Relaxed surfaces of FeZnCo2 (Fm-3m)

Miller indices refer to the conventional cell with roughly a = 5.7 Å. A slab's termination, or an adsorbate's site, needn't be the most stable one. Unless it was free, the lattice is the bulk crystal's, which may come from another functional.

A (110) slab (12 Co, 6 Fe and 6 Zn atoms, net moment 34.8 μB), relaxed in r2SCAN:
24
Lattice="4.009 0 0 0 5.6695 0 0 0 24.1624" pbc="T T F"
Zn 0 2.835 6.885
Fe 0 0 7.131
Co 2.004 1.434 7.124
Co 2.004 4.236 7.124
Co 0 1.44 9.001
Co 0 4.23 9.001
Zn 2.004 0 9.132
Fe 2.004 2.835 9.131
Zn 0 2.835 11.045
Fe 0 0 11.055
Co 2.004 1.414 11.108
Co 2.004 4.256 11.108
Zn 2.004 0 13.118
Co 0 1.421 13.054
Fe 2.004 2.835 13.107
Co 0 4.248 13.054
Fe 0 0 15.031
Zn 0 2.835 15.03
Co 2.004 1.395 15.161
Co 2.004 4.274 15.161
Co 0 1.401 17.038
Fe 2.004 2.835 17.032
Co 0 4.269 17.038
Zn 2.004 0 17.277

A (311) slab (24 Co, 12 Fe and 12 Zn atoms, net moment 71.7 μB), relaxed in r2SCAN:
48
Lattice="6.9437 0 0 2.3146 7.6766 0 0 0 24.3965" pbc="T T F"
Zn 2.6 3.433 7.006
Co 3.191 7.402 7.411
Co 7.261 4.101 7.712
Fe 3.401 1.061 8.028
Fe 4.718 4.859 7.996
Co 1.202 1.867 8.305
Co 2.315 5.466 8.333
Zn 5.759 2.321 8.585
Zn 6.975 6.386 8.624
Co 4.615 6.974 9.117
Co 3.546 3.122 9.192
Fe 6.871 0.018 9.618
Fe 1.224 3.832 9.804
Co 4.594 0.707 10.05
Co 5.852 4.516 9.997
Zn 2.283 1.413 10.476
Zn 3.515 5.209 10.511
Co 6.917 2.082 10.868
Co 8.113 5.954 10.888
Fe 5.79 6.602 11.342
Fe 4.659 2.806 11.362
Co 3.45 7.327 11.723
Co 2.355 3.484 11.837
Zn 5.77 0.356 12.203
Zn 6.96 4.18 12.193
Co 3.432 1.052 12.56
Co 4.651 4.885 12.673
Fe 1.127 1.731 13.035
Fe 2.311 5.611 13.054
Co 5.813 2.455 13.529
Co 6.931 6.259 13.509
Zn 3.503 3.123 13.921
Zn 4.586 7.003 13.886
Co 1.192 3.83 14.347
Co 6.879 0.02 14.4
Fe 4.563 0.704 14.593
Fe 5.859 4.518 14.778
Co 2.24 1.414 15.204
Co 3.486 5.239 15.279
Zn 6.971 2.215 15.811
Zn 8.07 5.826 15.772
Co 4.584 2.669 16.092
Co 5.786 6.747 16.063
Fe 2.385 3.475 16.368
Fe 3.383 7.354 16.401
Co 5.47 0.435 16.685
Co 4.91 4.811 16.986
Zn 3.187 1.103 17.39

A (100) slab (8 Co, 4 Fe and 4 Zn atoms, net moment 23.5 μB), relaxed in r2SCAN with the first 8 atoms held:
16
Lattice="4.009 0 0 0 4.009 0 0 0 24.0617" pbc="T T F"
Co 2.004 0 9.905
Co 0 2.004 9.905
Fe 0 0 11.322
Zn 2.004 2.004 11.322
Co 2.004 0 12.74
Co 0 2.004 12.74
Zn 0 0 14.157
Fe 2.004 2.004 14.157
Co 2.004 0 6.978
Co 0 2.004 6.978
Zn 0 0 8.439
Fe 2.004 2.004 8.534
Co 2.004 0 15.629
Co 0 2.004 15.629
Fe 0 0 16.874
Zn 2.004 2.004 17.033

A (210) slab (36 Co, 18 Fe and 18 Zn atoms, net moment 106.7 μB), relaxed in r2SCAN:
72
Lattice="5.6695 0 0 0 12.6774 0 0 0 25.5497" pbc="T T F"
Co 1.334 2.204 7.15
Co 4.335 2.204 7.15
Zn 2.835 0.146 7.615
Zn 0 6.362 7.682
Fe 0 0.145 7.833
Fe 2.835 6.245 7.811
Co 1.381 4.374 8.215
Co 4.288 4.374 8.215
Co 1.422 10.863 8.27
Co 4.247 10.863 8.27
Zn 2.835 8.879 8.823
Fe 0 8.932 9.031
Fe 2.835 2.545 9.073
Zn 0 2.56 9.126
Co 1.423 6.998 9.541
Co 4.247 6.998 9.541
Co 1.434 0.657 9.617
Co 4.235 0.657 9.617
Fe 0 5.077 10.224
Zn 2.835 5.067 10.184
Zn 0 11.417 10.225
Fe 2.835 11.415 10.219
Co 1.431 9.505 10.832
Co 4.239 9.505 10.832
Co 1.438 3.192 10.919
Co 4.232 3.192 10.919
Fe 0 1.277 11.548
Zn 0 7.607 11.486
Fe 2.835 7.615 11.495
Zn 2.835 1.269 11.551
Co 1.419 5.701 12.098
Co 4.251 5.701 12.098
Co 1.414 12.04 12.146
Co 4.256 12.04 12.146
Zn 0 3.803 12.775
Fe 2.835 3.803 12.775
Fe 0 10.142 12.775
Zn 2.835 10.142 12.775
Co 1.414 8.244 13.403
Co 4.256 8.244 13.403
Co 1.419 1.905 13.451
Co 4.251 1.905 13.451
Fe 0 6.33 14.001
Zn 2.835 6.337 13.998
Zn 0 -0.001 14.063
Fe 2.835 12.669 14.054
Co 1.438 4.415 14.631
Co 4.232 4.415 14.631
Co 1.431 10.779 14.718
Co 4.239 10.779 14.718
Fe 0 2.529 15.326
Zn 0 8.867 15.325
Fe 2.835 8.869 15.33
Zn 2.835 2.539 15.366
Co 1.434 6.95 15.933
Co 4.235 6.95 15.933
Co 1.423 0.608 16.009
Co 4.247 0.608 16.009
Zn 0 5.047 16.424
Fe 2.835 5.062 16.477
Fe 0 11.352 16.519
Zn 2.835 11.405 16.727
Co 1.381 3.232 17.335
Co 4.288 3.232 17.335
Co 1.422 9.421 17.28
Co 4.247 9.421 17.28
Fe 2.835 1.361 17.738
Fe 0 7.461 17.716
Zn 0 1.245 17.867
Zn 2.835 7.46 17.935
Co 1.334 5.402 18.4
Co 4.335 5.402 18.4

A (331) slab (32 Co, 16 Fe and 16 Zn atoms, net moment 94.5 μB), relaxed in r2SCAN with the first 26 atoms held:
64
Lattice="8.0179 0 0 2.0045 8.7373 0 0 0 24.5454" pbc="T T F"
Co 2.004 5.058 10.322
Co 6.013 5.058 10.322
Zn 4.009 3.679 10.647
Zn 8.018 3.679 10.647
Co 2.004 2.299 10.972
Co 6.013 2.299 10.972
Fe 4.009 0.92 11.297
Fe 8.018 0.92 11.297
Co 4.009 8.277 11.622
Co 8.018 8.277 11.622
Zn 2.004 6.898 11.948
Zn 6.013 6.898 11.948
Co 4.009 5.518 12.273
Co 8.018 5.518 12.273
Fe 2.004 4.139 12.598
Fe 6.013 4.139 12.598
Co 4.009 2.759 12.923
Co 8.018 2.759 12.923
Zn 2.004 1.38 13.248
Zn 6.013 1.38 13.248
Co 0 0 13.573
Co 4.009 0 13.573
Fe 4.009 7.358 13.899
Fe 8.018 7.358 13.899
Co 2.004 5.978 14.224
Co 6.013 5.978 14.224
Co 1.995 1.371 7.149
Fe 2.051 8.658 7.552
Fe 5.959 8.671 7.552
Co 8.009 7.259 7.803
Co 4.01 7.36 7.784
Zn 2.024 5.914 7.951
Zn 5.986 5.912 7.96
Co 3.997 4.581 8.346
Co 8.022 4.608 8.364
Fe 1.997 3.227 8.797
Fe 6.022 3.271 8.799
Co 3.99 1.889 8.931
Co 8.033 1.891 8.93
Zn 6.011 0.525 9.228
Zn 2.003 0.478 9.4
Co 1.992 7.804 9.657
Co 6.022 7.805 9.655
Fe 4.008 6.405 10.02
Fe 8.018 6.444 10.03
Zn 4.014 4.594 14.452
Zn 8.013 4.593 14.538
Co 2.026 3.227 14.887
Co 5.993 3.2 14.894
Fe 8.038 1.874 15.088
Fe 4.001 1.812 15.214
Co 1.937 0.442 15.615
Co 6.085 0.428 15.632
Zn 2.033 7.709 15.945
Zn 5.982 7.872 15.921
Co 4.035 6.324 16.183
Co 7.972 6.489 16.155
Fe 1.858 5.028 16.381
Fe 6.115 5.02 16.366
Co 7.98 3.58 16.822
Co 3.973 3.956 16.763
Zn 2.121 2.374 17.178
Zn 5.806 2.358 17.188
Co 7.969 1.062 17.26
